Relaxed structures: I4/mmm In(101) on P-3m1 Cs2PtC2(10-10)

6 cells of In(101) on 2 of Cs2PtC2(10-10), with [1-3-1] along [1-210]; the film is strained by +4.3% and −1.7% in the plane and −1.9% along its normal. The learned potential PET-MAD placed the film on the substrate, for up to three pairs of terminations. DFT then relaxed up to 6 Å on each side of the interface, with the rest of the substrate held and the rest of the film rigid, and the same atoms of each slab alone.

The interface (C20Cs20In30Pt10), relaxed in r2SCAN+rVV10:
80
Lattice="0 5.6382 0 -10.3974 0 0 0 0 50.4" pbc="T T F"
Cs -6.789 2.84 6.758
Cs -1.591 2.84 6.758
Pt -10.108 0.009 8.319
C -8.142 0.009 8.33
Pt -4.909 0.009 8.319
C -2.943 0.009 8.33
C -6.875 0.014 8.35
C -1.677 0.014 8.35
Cs -8.965 2.823 10.004
Cs -3.767 2.823 10.004
Cs -6.638 0 11.573
Cs -1.439 0 11.573
C -8.433 2.819 13.2
C -7.163 2.819 13.2
Pt -5.199 2.819 13.2
C -3.234 2.819 13.2
C -1.965 2.819 13.2
Pt 0 2.819 13.2
Cs -8.958 0 14.828
Cs -3.76 0 14.828
Cs -6.638 2.819 16.455
Cs -1.439 2.819 16.455
C -8.433 0 18.083
C -7.163 0 18.083
Pt -5.199 0 18.083
C -3.234 0 18.083
C -1.965 0 18.083
Pt 0 0 18.083
Cs -8.958 2.819 19.711
Cs -3.76 2.819 19.711
Cs -6.638 0 21.338
Cs -1.439 0 21.338
C -8.433 2.819 22.966
C -7.163 2.819 22.966
Pt -5.199 2.819 22.966
C -3.234 2.819 22.966
C -1.965 2.819 22.966
Pt 0 2.819 22.966
Cs -8.964 5.636 24.602
Cs -3.771 5.636 24.601
Cs -6.653 2.813 26.232
Cs -1.455 2.812 26.225
C -8.536 5.627 27.846
Pt -5.301 5.633 27.85
C -3.337 5.634 27.844
Pt -0.103 5.628 27.848
C -7.264 5.629 27.867
C -2.066 5.632 27.863
Cs -8.9 2.805 29.539
Cs -3.668 2.82 29.54
In -6.55 1.111 33.04
In -1.336 3.86 33.044
In -10.031 1.048 33.089
In -3.081 1.027 33.117
In -8.268 3.933 33.229
In -4.863 3.916 33.174
In -4.864 0.04 35.818
In -8.327 0.061 35.834
In -10.092 2.836 35.804
In -6.581 2.835 35.827
In -3.105 2.84 35.796
In -1.392 5.637 35.789
In -8.346 2.261 38.423
In -4.88 2.261 38.423
In -1.414 2.261 38.423
In -10.079 5.08 38.423
In -6.613 5.08 38.423
In -3.147 5.08 38.423
In -10.102 1.33 41.002
In -6.636 1.33 41.002
In -3.17 1.33 41.002
In -8.369 4.149 41.002
In -4.903 4.149 41.002
In -1.437 4.149 41.002
In -8.389 0.425 43.684
In -4.923 0.425 43.684
In -1.457 0.425 43.684
In -10.122 3.245 43.684
In -6.656 3.245 43.684
In -3.19 3.245 43.684

The strained slab of I4/mmm In(101) alone (In30), relaxed in r2SCAN+rVV10:
30
Lattice="0 5.6382 0 -10.3974 0 0 0 0 24" pbc="T T F"
In -10.014 1.03 6.684
In -6.548 1.03 6.684
In -3.082 1.03 6.684
In -8.281 3.849 6.684
In -4.815 3.849 6.684
In -1.349 3.849 6.684
In -10.036 2.786 9.393
In -6.571 2.786 9.393
In -3.105 2.786 9.393
In -8.303 5.605 9.393
In -4.838 5.605 9.393
In -1.372 5.605 9.393
In -8.315 2.021 11.986
In -4.849 2.021 11.986
In -1.383 2.021 11.986
In -10.047 4.84 11.986
In -6.582 4.84 11.986
In -3.116 4.84 11.986
In -10.071 1.089 14.565
In -6.605 1.089 14.565
In -3.139 1.089 14.565
In -8.338 3.909 14.565
In -4.872 3.909 14.565
In -1.406 3.909 14.565
In -8.358 0.185 17.248
In -4.892 0.185 17.248
In -1.426 0.185 17.248
In -10.091 3.004 17.248
In -6.625 3.004 17.248
In -3.159 3.004 17.248
